Relaxed structures from a DFT study of the reaction O-H* + MoOCl4 → O-MoCl4(OH)* (addition across a double bond) on α-cristobalite SiO2(101) with 4.9 single silanols per nm²

They can include metastable forms and reference structures, such as a clean host or a free molecule. Learned potentials proposed many of the starting structures, and made any amorphous part.

A slab (Cl4H16MoO65Si32), relaxed in r2SCAN+rVV10 with the first 40 atoms held:
118
Lattice="12.8567 0 0 -2.0524 12.6918 0 0 0 25" pbc="T T F"
H 7.08 2.814 6
H 3.353 5.987 6
H -0.375 9.16 6
H 8.755 12.333 6
H 1.73 0.184 6.474
H 10.859 3.357 6.474
H 7.132 6.53 6.474
H 3.405 9.703 6.474
O 5.86 1.102 7.332
O 2.133 4.275 7.332
O 11.262 7.448 7.332
O 7.535 10.621 7.332
Si 6.589 2.542 7.355
Si 2.862 5.715 7.355
Si -0.866 8.888 7.355
Si 8.264 12.061 7.355
Si 2.254 0.295 7.843
O 9.267 0.518 7.774
Si 11.383 3.467 7.843
O 5.539 3.691 7.774
Si 7.656 6.64 7.843
O 1.812 6.864 7.774
Si 3.929 9.813 7.843
O 10.941 10.037 7.774
O 0 2.816 7.898
O 9.129 5.989 7.898
O 5.402 9.162 7.898
O 1.675 12.335 7.898
Si 5.232 0.017 8.345
O 2.383 1.84 8.29
Si 1.505 3.19 8.345
O 11.512 5.013 8.29
Si 10.634 6.363 8.345
O 7.785 8.186 8.29
Si 6.907 9.536 8.345
O 4.058 11.358 8.29
O 7.806 2.577 8.414
O 4.078 5.75 8.414
O 0.351 8.923 8.414
O 9.481 12.096 8.414
Si 9.108 1.721 8.85
Si 10.774 11.236 8.849
O 10.408 2.676 8.864
Si 5.379 4.895 8.856
O 6.682 5.847 8.863
Si 1.649 8.066 8.856
O 2.954 9.02 8.864
O -0.774 12.187 8.866
O 5.246 0.627 9.841
O 1.533 3.815 9.831
O 10.662 7.002 9.823
O 6.946 10.179 9.821
O 10.514 10.655 10.33
O 8.928 1.148 10.351
O 5.196 4.35 10.368
O 1.454 7.509 10.36
O 0.113 2.118 11.246
O 9.236 5.302 11.226
O 5.504 8.467 11.194
Si 4.579 0.378 11.289
Si 0.878 3.546 11.278
Si 10.001 6.731 11.264
Si 6.284 9.884 11.253
O 1.722 11.667 11.263
O 3.6 1.606 11.645
O -0.153 4.743 11.618
O 8.963 7.917 11.61
O 5.237 11.071 11.598
Si 9.42 1.342 11.882
Si 5.674 4.54 11.906
Si 1.928 7.694 11.899
Si 11.041 10.814 11.851
O -0.349 10.159 11.965
O 10.888 0.731 12.126
O 7.149 3.932 12.132
O 3.413 7.101 12.11
O 9.511 2.897 12.295
O 5.779 6.098 12.333
O 2.025 9.25 12.332
O -1.662 12.371 12.256
O 5.761 0.365 12.406
Si 12.444 1.073 12.378
O 2.034 3.572 12.409
Si 8.698 4.29 12.38
O 11.164 6.75 12.387
Si 4.953 7.483 12.368
O 7.427 9.911 12.392
Si 1.15 10.611 12.36
Si 5.051 12.228 12.7
O 8.362 0.527 12.803
Si 3.367 2.735 12.788
O 4.634 3.739 12.845
Si -0.379 5.879 12.752
O 0.898 6.868 12.835
Si 8.743 9.039 12.762
O 10.015 10.035 12.83
O -0.184 1.743 13.844
O 8.924 4.997 13.832
O 5.139 8.274 13.786
O 1.218 11.356 13.791
H 5.058 10.476 14.137
O 4.855 11.43 14.148
H 0.706 1.659 14.212
O 3.039 2.058 14.223
H 9.823 4.946 14.185
O -0.74 5.175 14.175
H 5.981 8.17 14.249
O 8.403 8.32 14.177
H 8.727 7.422 14.313
H -0.332 4.324 14.369
H 3.638 1.381 14.562
H 1.596 10.905 14.558
O 5.249 0.289 15.494
Cl 8.082 0.867 16.028
Cl 2.953 10.155 16.162
Mo 4.344 12.046 16.295
Cl 6.057 10.409 16.608
Cl 3.911 12.479 18.436

A slab (Cl4H16MoO65Si32), relaxed in r2SCAN+rVV10 with the first 40 atoms held:
118
Lattice="12.8567 0 0 -2.0524 12.6918 0 0 0 25" pbc="T T F"
H 7.08 2.814 6
H 3.353 5.987 6
H -0.375 9.16 6
H 8.755 12.333 6
H 1.73 0.184 6.474
H 10.859 3.357 6.474
H 7.132 6.53 6.474
H 3.405 9.703 6.474
O 5.86 1.102 7.332
O 2.133 4.275 7.332
O 11.262 7.448 7.332
O 7.535 10.621 7.332
Si 6.589 2.542 7.355
Si 2.862 5.715 7.355
Si -0.866 8.888 7.355
Si 8.264 12.061 7.355
Si 2.254 0.295 7.843
O 9.267 0.518 7.774
Si 11.383 3.467 7.843
O 5.539 3.691 7.774
Si 7.656 6.64 7.843
O 1.812 6.864 7.774
Si 3.929 9.813 7.843
O 10.941 10.037 7.774
O 0 2.816 7.898
O 9.129 5.989 7.898
O 5.402 9.162 7.898
O 1.675 12.335 7.898
Si 5.232 0.017 8.345
O 2.383 1.84 8.29
Si 1.505 3.19 8.345
O 11.512 5.013 8.29
Si 10.634 6.363 8.345
O 7.785 8.186 8.29
Si 6.907 9.536 8.345
O 4.058 11.358 8.29
O 7.806 2.577 8.414
O 4.078 5.75 8.414
O 0.351 8.923 8.414
O 9.481 12.096 8.414
Si 10.775 11.236 8.848
Si 9.109 1.721 8.851
O 10.409 2.676 8.865
Si 5.378 4.896 8.858
O 6.683 5.847 8.863
Si 1.645 8.065 8.851
O 2.954 9.015 8.866
O -0.773 12.187 8.865
O 1.539 3.837 9.818
O 10.662 7.004 9.822
O 6.978 10.163 9.826
O 5.239 0.601 9.859
O 1.409 7.49 10.341
O 10.522 10.653 10.326
O 8.933 1.154 10.356
O 5.193 4.369 10.378
O 0.163 2.1 11.217
O 9.269 5.287 11.227
O 5.531 8.456 11.198
Si 4.626 0.347 11.335
Si 0.897 3.542 11.263
Si 10.021 6.724 11.27
Si 6.336 9.861 11.264
O 1.798 11.626 11.363
O -0.158 4.708 11.623
O 8.979 7.899 11.635
O 5.287 11.052 11.592
O 3.647 1.567 11.722
Si 11.072 10.809 11.838
Si 9.454 1.339 11.879
Si 5.682 4.547 11.916
Si 1.919 7.648 11.867
O -0.327 10.13 11.928
O 3.403 7.018 11.992
O 10.93 0.74 12.094
O 7.162 3.946 12.115
O -1.616 12.366 12.237
O 9.517 2.889 12.313
Si 4.912 7.468 12.319
O 2.047 9.192 12.318
O 5.828 0.328 12.437
Si 12.489 1.066 12.355
O 2.071 3.582 12.368
Si 8.712 4.288 12.38
O 5.765 6.1 12.38
O 11.194 6.74 12.38
O 7.459 9.866 12.417
Si 1.158 10.547 12.403
Si 5.124 12.193 12.712
O 8.427 0.498 12.814
Si 3.382 2.745 12.808
Si -0.371 5.848 12.756
O 0.924 6.815 12.834
Si 8.8 9.023 12.797
O 10.04 10.057 12.822
O 4.662 3.732 12.864
O 5.024 8.361 13.692
O -0.15 1.748 13.817
O 8.906 5.001 13.833
O 1.044 11.128 13.895
H 5.034 10.351 13.977
O 4.997 11.319 14.135
H 0.738 1.671 14.194
H 9.806 5.001 14.188
O -0.736 5.146 14.178
O 8.643 8.333 14.245
O 2.984 2.157 14.262
H 8.557 7.374 14.276
H -0.363 4.275 14.352
H 1.769 11.504 14.413
H 4.702 8.008 14.527
H 3.627 1.626 14.753
Cl 4.969 0.173 15.803
Cl 8.081 0.869 15.911
Cl 3.535 9.789 16.238
O 6.332 10.642 16.321
Mo 4.978 11.605 16.395
Cl 4.76 11.909 18.592

A slab (Cl4H16MoO65Si32), relaxed in r2SCAN+rVV10 with the first 40 atoms held:
118
Lattice="12.8567 0 0 -2.0524 12.6918 0 0 0 25" pbc="T T F"
H 7.08 2.814 6
H 3.353 5.987 6
H -0.375 9.16 6
H 8.755 12.333 6
H 1.73 0.184 6.474
H 10.859 3.357 6.474
H 7.132 6.53 6.474
H 3.405 9.703 6.474
O 5.86 1.102 7.332
O 2.133 4.275 7.332
O 11.262 7.448 7.332
O 7.535 10.621 7.332
Si 6.589 2.542 7.355
Si 2.862 5.715 7.355
Si -0.866 8.888 7.355
Si 8.264 12.061 7.355
Si 2.254 0.295 7.843
O 9.267 0.518 7.774
Si 11.383 3.467 7.843
O 5.539 3.691 7.774
Si 7.656 6.64 7.843
O 1.812 6.864 7.774
Si 3.929 9.813 7.843
O 10.941 10.037 7.774
O 0 2.816 7.898
O 9.129 5.989 7.898
O 5.402 9.162 7.898
O 1.675 12.335 7.898
Si 5.232 0.017 8.345
O 2.383 1.84 8.29
Si 1.505 3.19 8.345
O 11.512 5.013 8.29
Si 10.634 6.363 8.345
O 7.785 8.186 8.29
Si 6.907 9.536 8.345
O 4.058 11.358 8.29
O 7.806 2.577 8.414
O 4.078 5.75 8.414
O 0.351 8.923 8.414
O 9.481 12.096 8.414
Si 9.106 1.72 8.852
O 10.407 2.676 8.863
Si 5.378 4.89 8.851
O 6.678 5.848 8.863
Si 1.652 8.065 8.854
O 2.952 9.022 8.863
Si 10.78 11.238 8.853
O -0.775 12.193 8.863
O 5.249 0.662 9.822
O 1.523 3.834 9.823
O 10.653 7.009 9.822
O 6.908 10.176 9.827
O 5.189 4.293 10.34
O 8.924 1.149 10.352
O 1.471 7.491 10.354
O 10.583 10.668 10.352
O 0.054 2.192 11.247
O 9.166 5.374 11.236
O 1.719 11.713 11.241
Si 4.564 0.434 11.259
Si 0.845 3.606 11.264
Si 9.968 6.781 11.259
O 5.437 8.554 11.276
Si 6.236 9.963 11.276
O 3.55 1.649 11.58
O -0.165 4.824 11.588
O 8.962 8.002 11.583
O 5.241 11.189 11.613
Si 9.39 1.384 11.887
Si 5.654 4.527 11.875
Si 1.929 7.718 11.893
Si 11.052 10.887 11.888
O 7.125 3.923 12.144
O -0.335 10.275 12.136
O 10.855 0.77 12.158
O 9.514 2.955 12.239
O 5.772 6.101 12.201
O 3.393 7.106 12.175
O 2.043 9.289 12.248
O -1.682 12.455 12.253
O 5.718 0.462 12.391
Si 12.404 1.145 12.385
O 2.002 3.629 12.395
Si 8.668 4.322 12.372
O 11.122 6.793 12.393
Si 4.947 7.474 12.389
O 7.405 9.979 12.397
Si 1.21 10.664 12.375
Si 3.325 2.762 12.739
Si -0.405 5.939 12.741
Si 8.726 9.113 12.741
O 8.324 0.623 12.835
O 4.596 3.758 12.829
O 0.858 6.946 12.833
O 9.997 10.109 12.838
Si 5.001 12.317 12.754
O -0.212 1.821 13.848
O 8.898 5.001 13.836
O 1.422 11.352 13.837
O 5.206 8.079 13.874
H 0.695 1.775 14.182
O 2.977 2.029 14.151
H 9.801 4.953 14.178
O -0.748 5.211 14.157
H 6.129 8.118 14.163
O 8.372 8.377 14.151
H 2.297 11.259 14.236
O 4.645 11.644 14.189
H 3.375 1.169 14.321
H -0.352 4.349 14.326
H 8.761 7.512 14.319
H 5.233 10.987 14.573
Cl 2.302 8.405 15.516
O 5.147 9.67 16.314
Mo 3.789 9.119 17.086
Cl 2.54 11.05 17.166
Cl 4.316 6.918 17.413
Cl 4.129 9.415 19.322

A slab (Cl4H16MoO65Si32), relaxed in r2SCAN+rVV10 with the first 40 atoms held:
118
Lattice="12.8567 0 0 -2.0524 12.6918 0 0 0 25" pbc="T T F"
H 7.08 2.814 6
H 3.353 5.987 6
H -0.375 9.16 6
H 8.755 12.333 6
H 1.73 0.184 6.474
H 10.859 3.357 6.474
H 7.132 6.53 6.474
H 3.405 9.703 6.474
O 5.86 1.102 7.332
O 2.133 4.275 7.332
O 11.262 7.448 7.332
O 7.535 10.621 7.332
Si 6.589 2.542 7.355
Si 2.862 5.715 7.355
Si -0.866 8.888 7.355
Si 8.264 12.061 7.355
Si 2.254 0.294 7.843
O 9.266 0.518 7.774
Si 11.383 3.467 7.843
O 5.539 3.691 7.774
Si 7.656 6.64 7.843
O 1.812 6.864 7.774
Si 3.929 9.813 7.843
O 10.942 10.037 7.774
O 0 2.816 7.898
O 9.129 5.989 7.898
O 5.402 9.162 7.898
O 1.675 12.335 7.898
Si 5.232 0.017 8.345
O 2.383 1.84 8.29
Si 1.505 3.19 8.345
O 11.512 5.013 8.29
Si 10.634 6.363 8.345
O 7.785 8.186 8.29
Si 6.907 9.536 8.345
O 4.058 11.358 8.29
O 7.806 2.577 8.414
O 4.078 5.75 8.414
O 0.351 8.923 8.414
O 9.48 12.096 8.414
Si 9.106 1.723 8.852
O 10.41 2.674 8.865
Si 5.373 4.891 8.852
O 6.681 5.841 8.866
Si 1.652 8.066 8.853
O 2.954 9.022 8.863
Si 10.78 11.238 8.856
O -0.774 12.193 8.864
O 5.265 0.653 9.825
O 1.524 3.825 9.826
O 10.662 6.973 9.838
O 6.934 10.171 9.826
O 5.13 4.321 10.342
O 8.908 1.177 10.36
O 1.473 7.499 10.353
O 10.585 10.675 10.359
O 0.088 2.147 11.247
O 5.523 8.45 11.223
O 1.744 11.664 11.21
Si 4.587 0.385 11.258
Si 0.867 3.57 11.273
O 9.205 5.311 11.265
Si 10.014 6.718 11.291
Si 6.273 9.885 11.265
O 3.567 1.586 11.599
O -0.153 4.769 11.623
O 8.998 7.932 11.617
O 5.222 11.064 11.609
Si 9.374 1.344 11.9
Si 5.641 4.484 11.868
Si 1.949 7.704 11.889
Si 11.059 10.867 11.897
O 7.113 3.844 12.008
O 10.854 0.749 12.12
O 3.423 7.095 12.13
O -0.322 10.261 12.127
O 5.778 6.038 12.29
O 2.064 9.27 12.276
O -1.689 12.428 12.3
O 5.741 0.379 12.394
Si 12.398 1.122 12.384
O 9.463 2.891 12.374
O 2.036 3.581 12.39
Si 8.626 4.276 12.371
O 11.168 6.725 12.42
Si 4.976 7.437 12.374
O 7.432 9.918 12.392
Si 1.223 10.642 12.364
Si 5.008 12.203 12.741
O 8.334 0.502 12.806
Si 3.341 2.702 12.754
O 4.622 3.686 12.841
Si -0.345 5.891 12.785
O 0.894 6.929 12.828
Si 8.755 9.058 12.756
O 10.016 10.067 12.841
O -0.281 1.825 13.846
O 8.747 5.054 13.796
O 5.208 8.148 13.825
O 1.439 11.36 13.815
H 0.62 1.84 14.198
O 2.997 1.967 14.164
O -0.491 5.192 14.235
H 6.113 8.103 14.166
O 8.409 8.335 14.174
H 2.331 11.295 14.181
O 4.697 11.498 14.178
H 3.293 1.054 14.268
H -0.585 4.234 14.262
H 8.78 7.456 14.314
H 5.008 10.593 14.296
H 9.017 4.545 14.571
O 9.975 0.44 15.19
Cl 7.415 2.251 15.433
Cl 10.213 3.413 16.21
Mo 9.262 1.299 16.401
Cl 5.803 12.501 17.388
Cl 10.674 1.036 18.172

A slab (Cl4H16MoO65Si32), relaxed in r2SCAN+rVV10 with the first 40 atoms held:
118
Lattice="12.8567 0 0 -2.0524 12.6918 0 0 0 25" pbc="T T F"
H 7.08 2.814 6
H 3.353 5.987 6
H -0.375 9.16 6
H 8.755 12.333 6
H 1.73 0.184 6.474
H 10.859 3.357 6.474
H 7.132 6.53 6.474
H 3.405 9.703 6.474
O 5.86 1.102 7.332
O 2.133 4.275 7.332
O 11.262 7.448 7.332
O 7.535 10.621 7.332
Si 6.589 2.542 7.355
Si 2.862 5.715 7.355
Si -0.866 8.888 7.355
Si 8.264 12.061 7.355
Si 2.254 0.295 7.843
O 9.267 0.518 7.774
Si 11.383 3.467 7.843
O 5.539 3.691 7.774
Si 7.656 6.64 7.843
O 1.812 6.864 7.774
Si 3.929 9.813 7.843
O 10.941 10.037 7.774
O 0 2.816 7.898
O 9.129 5.989 7.898
O 5.402 9.162 7.898
O 1.675 12.335 7.898
Si 5.232 0.017 8.345
O 2.383 1.84 8.29
Si 1.505 3.19 8.345
O 11.512 5.013 8.29
Si 10.634 6.363 8.345
O 7.785 8.186 8.29
Si 6.907 9.536 8.345
O 4.058 11.358 8.29
O 7.806 2.577 8.414
O 4.078 5.75 8.414
O 0.351 8.923 8.414
O 9.481 12.096 8.414
Si 9.109 1.721 8.849
Si 10.774 11.237 8.848
O 10.409 2.677 8.863
Si 5.379 4.891 8.855
O 6.68 5.848 8.862
Si 1.65 8.063 8.85
O 2.95 9.024 8.866
O -0.771 12.184 8.867
O 5.241 0.636 9.84
O 1.531 3.834 9.82
O 10.679 7.014 9.817
O 6.915 10.176 9.829
O 8.944 1.144 10.348
O 1.457 7.478 10.343
O 10.518 10.661 10.333
O 5.205 4.309 10.352
O 9.26 5.311 11.206
Si 4.631 0.405 11.314
O 0.193 2.099 11.254
Si 0.908 3.551 11.276
Si 10.029 6.735 11.261
O 5.53 8.484 11.269
Si 6.306 9.901 11.295
O 1.8 11.672 11.319
O -0.156 4.712 11.636
O 8.995 7.918 11.618
O 3.617 1.594 11.698
O 5.282 11.089 11.696
Si 11.068 10.808 11.845
Si 9.479 1.355 11.863
Si 5.721 4.508 11.878
Si 1.967 7.638 11.871
O -0.316 10.141 11.914
O 10.945 0.726 12.081
O 7.198 3.891 12.085
O 3.447 7.04 12.064
O 9.594 2.916 12.252
Si 8.738 4.281 12.349
O 5.84 6.07 12.26
O 2.068 9.207 12.275
Si 1.187 10.551 12.298
O -1.608 12.355 12.27
O 5.827 0.412 12.405
Si 12.496 1.062 12.378
O 2.092 3.627 12.37
O 11.196 6.748 12.38
Si 4.98 7.43 12.379
O 7.492 9.93 12.388
O 8.43 0.584 12.823
Si 3.392 2.768 12.804
O 4.696 3.724 12.849
Si -0.359 5.866 12.756
O 0.939 6.829 12.819
Si 8.786 9.04 12.769
O 10.075 10.017 12.842
Si 5.116 12.278 12.767
O -0.165 1.728 13.847
O 8.939 4.98 13.808
O 1.221 11.169 13.817
O 5.092 8.082 13.858
O 2.989 2.171 14.249
H 9.832 4.923 14.177
O -0.727 5.199 14.194
H 5.974 8.193 14.233
O 8.442 8.331 14.188
H 0.706 1.622 14.255
H 8.747 7.427 14.322
O 4.937 11.594 14.252
H -0.277 4.386 14.442
H 3.594 1.62 14.768
H 3.882 10.495 14.786
H 4.66 12.222 14.943
Cl 0.161 8.936 15.343
O 3.087 10.121 15.284
Mo 1.449 10.798 15.637
Cl 4.793 0.17 15.998
Cl -0.327 12.229 16.028
Cl 1.579 10.292 17.861

A slab (Cl4H16MoO65Si32), relaxed in r2SCAN+rVV10 with the first 40 atoms held:
118
Lattice="12.8567 0 0 -2.0524 12.6918 0 0 0 25" pbc="T T F"
H 7.08 2.814 6
H 3.353 5.987 6
H -0.375 9.16 6
H 8.755 12.333 6
H 1.73 0.184 6.474
H 10.859 3.357 6.474
H 7.132 6.53 6.474
H 3.405 9.703 6.474
O 5.86 1.102 7.332
O 2.133 4.275 7.332
O 11.262 7.448 7.332
O 7.535 10.621 7.332
Si 6.589 2.542 7.355
Si 2.862 5.715 7.355
Si -0.866 8.888 7.355
Si 8.264 12.061 7.355
Si 2.254 0.295 7.843
O 9.267 0.518 7.774
Si 11.383 3.467 7.843
O 5.539 3.691 7.774
Si 7.656 6.64 7.843
O 1.812 6.864 7.774
Si 3.929 9.813 7.843
O 10.941 10.037 7.774
O 0 2.816 7.898
O 9.129 5.989 7.898
O 5.402 9.162 7.898
O 1.675 12.335 7.898
Si 5.232 0.017 8.345
O 2.383 1.84 8.29
Si 1.505 3.19 8.345
O 11.512 5.013 8.29
Si 10.634 6.363 8.345
O 7.785 8.186 8.29
Si 6.907 9.536 8.345
O 4.058 11.358 8.29
O 7.806 2.577 8.414
O 4.078 5.75 8.414
O 0.351 8.923 8.414
O 9.481 12.096 8.414
Si 9.11 1.723 8.847
O 10.408 2.679 8.862
Si 5.378 4.892 8.854
O 6.678 5.85 8.863
Si 1.646 8.066 8.85
O 2.955 9.015 8.866
Si 10.778 11.237 8.851
O -0.774 12.19 8.864
O 5.254 0.632 9.839
O 1.544 3.834 9.821
O 10.665 7.017 9.816
O 6.92 10.133 9.846
O 1.413 7.499 10.345
O 10.548 10.665 10.34
O 8.948 1.155 10.35
O 5.194 4.317 10.354
O 0.136 2.129 11.224
O 9.188 5.358 11.201
Si 4.597 0.374 11.289
Si 0.89 3.561 11.266
Si 9.992 6.764 11.255
Si 6.299 9.92 11.317
O 1.774 11.645 11.268
O 5.476 8.525 11.363
O 3.587 1.582 11.637
O -0.153 4.745 11.605
O 8.983 7.971 11.606
O 5.301 11.157 11.629
Si 9.458 1.401 11.868
Si 5.68 4.508 11.889
Si 1.903 7.662 11.876
Si 11.079 10.843 11.86
O 3.376 7.018 12.037
O -0.312 10.187 11.995
O 10.912 0.764 12.129
O 7.16 3.91 12.115
O 9.572 2.966 12.234
O 5.777 6.075 12.281
O 2.05 9.211 12.319
O -1.627 12.403 12.254
O 5.772 0.4 12.411
Si 12.471 1.1 12.372
O 2.051 3.589 12.39
Si 8.7 4.321 12.351
O 11.153 6.743 12.379
Si 4.896 7.415 12.386
O 7.463 9.939 12.432
Si 1.204 10.594 12.373
Si -0.397 5.868 12.749
Si 5.095 12.322 12.723
O 8.381 0.653 12.817
Si 3.364 2.722 12.77
O 4.645 3.707 12.837
O 0.879 6.861 12.837
Si 8.79 9.07 12.787
O 10.049 10.083 12.841
O -0.155 1.791 13.828
O 8.907 5.022 13.807
O 1.329 11.321 13.812
O 5 7.99 13.92
H 0.742 1.727 14.188
O 3.002 2.042 14.2
H 9.803 4.986 14.17
O -0.758 5.148 14.162
O 8.559 8.347 14.213
O 4.985 11.612 14.19
H -0.396 4.269 14.321
H 8.649 7.389 14.259
H 4.171 8.272 14.356
H 3.508 1.276 14.494
H 1.771 10.848 14.535
H 5.872 8.931 14.893
O 6.037 9.662 15.569
Cl 3.183 9.614 15.747
Mo 5.119 11.158 15.982
Cl 6.84 12.613 16.225
Cl 5.462 0.023 16.324
Cl 5.132 10.75 18.226

A slab (Cl4H16MoO65Si32), relaxed in r2SCAN+rVV10 with the first 40 atoms held:
118
Lattice="12.8567 0 0 -2.0524 12.6918 0 0 0 25" pbc="T T F"
H 7.08 2.814 6
H 3.353 5.987 6
H -0.375 9.16 6
H 8.755 12.333 6
H 1.73 0.184 6.474
H 10.859 3.357 6.474
H 7.132 6.53 6.474
H 3.405 9.703 6.474
O 5.86 1.102 7.332
O 2.133 4.275 7.332
O 11.262 7.448 7.332
O 7.535 10.621 7.332
Si 6.589 2.542 7.355
Si 2.862 5.715 7.355
Si -0.866 8.888 7.355
Si 8.264 12.061 7.355
Si 2.254 0.295 7.843
O 9.267 0.518 7.774
Si 11.383 3.467 7.843
O 5.539 3.691 7.774
Si 7.656 6.64 7.843
O 1.812 6.864 7.774
Si 3.929 9.813 7.843
O 10.941 10.037 7.774
O 0 2.816 7.898
O 9.129 5.989 7.898
O 5.402 9.162 7.898
O 1.675 12.335 7.898
Si 5.232 0.017 8.345
O 2.383 1.84 8.29
Si 1.505 3.19 8.345
O 11.512 5.013 8.29
Si 10.634 6.363 8.345
O 7.785 8.186 8.29
Si 6.907 9.536 8.345
O 4.058 11.358 8.29
O 7.806 2.577 8.414
O 4.078 5.75 8.414
O 0.351 8.923 8.414
O 9.481 12.096 8.414
Si 9.109 1.721 8.85
Si 1.646 8.063 8.846
Si 10.776 11.238 8.846
O 10.409 2.677 8.863
Si 5.377 4.892 8.855
O 6.68 5.848 8.864
O 2.951 9.019 8.868
O -0.77 12.186 8.866
O 5.249 0.636 9.84
O 1.548 3.844 9.814
O 10.678 7.012 9.818
O 6.919 10.148 9.843
O 1.413 7.469 10.329
O 10.535 10.664 10.333
O 8.95 1.146 10.351
O 5.195 4.319 10.357
O 0.224 2.078 11.217
O 9.283 5.3 11.215
Si 4.667 0.373 11.319
Si 0.93 3.533 11.266
Si 10.049 6.726 11.272
O 5.556 8.462 11.315
Si 6.353 9.869 11.33
O 1.875 11.62 11.317
O -0.146 4.675 11.639
O 3.625 1.532 11.725
O 9.019 7.902 11.65
O 5.328 11.056 11.738
Si 1.962 7.591 11.842
Si -1.748 10.814 11.835
Si 9.503 1.352 11.862
Si 5.72 4.482 11.882
O 3.442 6.962 11.946
O -0.275 10.142 11.888
O 10.975 0.727 12.061
O 7.205 3.876 12.052
O 9.606 2.91 12.262
Si 8.74 4.27 12.346
O 5.814 6.033 12.328
O 2.09 9.15 12.277
Si 1.232 10.511 12.289
O -1.565 12.36 12.262
O 5.874 0.399 12.396
Si 12.526 1.059 12.356
O 2.117 3.596 12.356
O 11.232 6.728 12.372
Si 4.945 7.393 12.361
O 7.545 9.889 12.412
O 8.472 0.571 12.831
Si 3.401 2.725 12.808
Si -0.343 5.828 12.761
O 0.968 6.778 12.82
Si 8.86 9.03 12.81
O 10.126 10.038 12.84
Si 5.158 12.266 12.78
O 4.715 3.667 12.851
O -0.136 1.75 13.815
O 8.877 4.965 13.812
O 5.02 8.123 13.808
O 1.271 11.127 13.809
H 0.736 1.65 14.224
H 9.767 5.001 14.188
O -0.703 5.155 14.196
O 2.981 2.155 14.26
H 8.447 7.44 14.315
O 8.739 8.355 14.269
O 4.966 11.619 14.282
H -0.347 4.278 14.376
H 4.734 7.657 14.596
H 3.572 1.59 14.781
H 3.944 10.551 14.801
H 4.701 12.267 14.959
Cl 0.256 8.876 15.34
O 3.156 10.131 15.292
Mo 1.496 10.768 15.631
Cl 4.793 0.17 15.999
Cl -0.309 12.161 16.012
Cl 1.628 10.267 17.859

A slab (Cl4H16MoO65Si32), relaxed in r2SCAN+rVV10 with the first 40 atoms held:
118
Lattice="12.8567 0 0 -2.0524 12.6918 0 0 0 25" pbc="T T F"
H 7.08 2.814 6
H 3.353 5.987 6
H -0.375 9.16 6
H 8.755 12.333 6
H 1.73 0.184 6.474
H 10.859 3.357 6.474
H 7.132 6.53 6.474
H 3.405 9.703 6.474
O 5.86 1.102 7.332
O 2.133 4.275 7.332
O 11.262 7.448 7.332
O 7.535 10.621 7.332
Si 6.589 2.542 7.355
Si 2.862 5.715 7.355
Si -0.866 8.888 7.355
Si 8.264 12.061 7.355
Si 2.254 0.294 7.843
O 9.266 0.518 7.774
Si 11.383 3.467 7.843
O 5.539 3.691 7.774
Si 7.656 6.64 7.843
O 1.812 6.864 7.774
Si 3.929 9.813 7.843
O 10.942 10.037 7.774
O 0 2.816 7.898
O 9.129 5.989 7.898
O 5.402 9.162 7.898
O 1.675 12.335 7.898
Si 5.232 0.017 8.345
O 2.383 1.84 8.29
Si 1.505 3.19 8.345
O 11.512 5.013 8.29
Si 10.634 6.363 8.345
O 7.785 8.186 8.29
Si 6.907 9.536 8.345
O 4.058 11.358 8.29
O 7.806 2.577 8.414
O 4.078 5.75 8.414
O 0.351 8.923 8.414
O 9.48 12.096 8.414
Si 9.109 1.721 8.849
Si 10.774 11.237 8.848
O 10.409 2.677 8.864
Si 5.379 4.891 8.855
O 6.679 5.849 8.862
Si 1.65 8.064 8.851
O 2.95 9.024 8.866
O -0.772 12.184 8.867
O 5.243 0.637 9.84
O 1.529 3.834 9.821
O 10.676 7.014 9.818
O 6.915 10.179 9.827
O 8.943 1.14 10.346
O 1.461 7.479 10.344
O 10.518 10.658 10.332
O 5.207 4.308 10.353
O 9.262 5.312 11.212
Si 4.632 0.406 11.314
O 0.191 2.103 11.261
Si 0.909 3.554 11.28
Si 10.03 6.736 11.264
O 5.538 8.483 11.268
Si 6.308 9.903 11.294
O 1.8 11.674 11.316
O -0.151 4.717 11.643
O 8.997 7.919 11.626
O 3.62 1.596 11.698
O 5.28 11.087 11.695
Si 11.072 10.807 11.842
Si 9.481 1.351 11.86
Si 5.725 4.506 11.878
Si 1.973 7.642 11.871
O -0.312 10.139 11.909
O 10.946 0.719 12.077
O 7.201 3.887 12.086
O 3.453 7.044 12.064
O 9.599 2.911 12.245
O 5.845 6.068 12.258
O 2.074 9.211 12.273
Si 1.189 10.553 12.296
O -1.603 12.354 12.262
O 5.827 0.41 12.405
Si 12.496 1.058 12.379
O 2.096 3.629 12.37
Si 8.743 4.276 12.351
O 11.2 6.752 12.381
Si 4.987 7.43 12.379
O 7.497 9.938 12.385
O 8.431 0.582 12.821
Si 3.395 2.769 12.804
Si -0.354 5.874 12.76
O 0.946 6.835 12.82
Si 8.787 9.047 12.771
O 10.081 10.018 12.843
Si 5.117 12.277 12.766
O 4.7 3.724 12.85
O 8.945 4.963 13.814
O 1.221 11.173 13.813
O -0.17 1.711 13.853
O 5.105 8.081 13.858
H 9.838 4.906 14.181
O -0.724 5.219 14.202
H 5.989 8.193 14.228
O 8.428 8.351 14.193
H 0.699 1.605 14.263
O 2.993 2.173 14.25
O 4.941 11.593 14.252
H 8.766 7.465 14.36
H -0.236 4.44 14.487
H 3.599 1.622 14.769
H 3.884 10.504 14.781
H 4.676 12.222 14.946
Cl 0.159 8.94 15.334
O 3.088 10.127 15.277
Mo 1.45 10.802 15.633
Cl 4.796 0.17 15.999
Cl -0.323 12.233 16.031
Cl 1.578 10.283 17.855
